Relaxed crystal structures

TiMnGa (P-62m), relaxed in r2SCAN:
{"group": "P-62m", "cell": {"a": 6.775, "c": 3.474}, "sites": [["Ti", "3f", 0.4083, 0, 0], ["Mn", "3g", 0.7426, 0, 0.5], ["Ga", "1a", 0, 0, 0], ["Ga", "2d", "1/3", "2/3", 0.5]]}

VMnSb (P-62m), relaxed in r2SCAN:
{"group": "P-62m", "cell": {"a": 7.001, "c": 3.983}, "sites": [["V", "3f", 0.405, 0, 0], ["Mn", "3g", 0.7462, 0, 0.5], ["Sb", "1a", 0, 0, 0], ["Sb", "2d", "1/3", "2/3", 0.5]]}

VMnAs (Amm2), relaxed in r2SCAN:
{"group": "Amm2", "cell": {"a": 3.438, "b": 11.337, "c": 6.493}, "sites": [["V", "2a", 0, 0, 0], ["V", "4d", 0, 0.2142, 0.4231], ["Mn", "2b", 0.5, 0, 0.3483], ["Mn", "4e", 0.5, 0.1303, 0.7382], ["As", "2a", 0, 0, 0.6007], ["As", "4e", 0.5, 0.1615, 0.1164]]}

VMnAs (F-43m), relaxed in r2SCAN:
{"group": "F-43m", "cell": {"a": 5.723}, "sites": [["As", "4a", 0, 0, 0], ["V", "4b", 0.5, 0.5, 0.5], ["Mn", "4c", 0.25, 0.25, 0.25]]}

ScMnSb (P-62m), relaxed in r2SCAN:
{"group": "P-62m", "cell": {"a": 7.125, "c": 4.118}, "sites": [["Sc", "3f", 0.4117, 0, 0], ["Mn", "3g", 0.7558, 0, 0.5], ["Sb", "1a", 0, 0, 0], ["Sb", "2d", "1/3", "2/3", 0.5]]}

ScMnSb (P4/nmm), relaxed in r2SCAN:
{"group": "P4/nmm", "origin": 1, "cell": {"a": 4.111, "c": 7.183}, "sites": [["Mn", "2a", 0, 0, 0], ["Sc", "2c", 0, 0.5, 0.3276], ["Sb", "2c", 0, 0.5, 0.738]]}

TiMnSn (P4/nmm), relaxed in r2SCAN:
{"group": "P4/nmm", "origin": 1, "cell": {"a": 4.023, "c": 6.91}, "sites": [["Mn", "2a", 0, 0, 0], ["Ti", "2c", 0, 0.5, 0.3082], ["Sn", "2c", 0, 0.5, 0.719]]}

ZrMnSn (P4/nmm), relaxed in r2SCAN:
{"group": "P4/nmm", "origin": 1, "cell": {"a": 4.099, "c": 7.301}, "sites": [["Mn", "2a", 0, 0, 0], ["Zr", "2c", 0, 0.5, 0.3372], ["Sn", "2c", 0, 0.5, 0.7417]]}

TiMnSn (Cmmm), relaxed in r2SCAN:
{"group": "Cmmm", "cell": {"a": 4.116, "b": 12.612, "c": 4.11}, "sites": [["Ti", "4i", 0, 0.3377, 0], ["Mn", "2a", 0, 0, 0], ["Mn", "2c", 0.5, 0, 0.5], ["Sn", "4j", 0, 0.1515, 0.5]]}
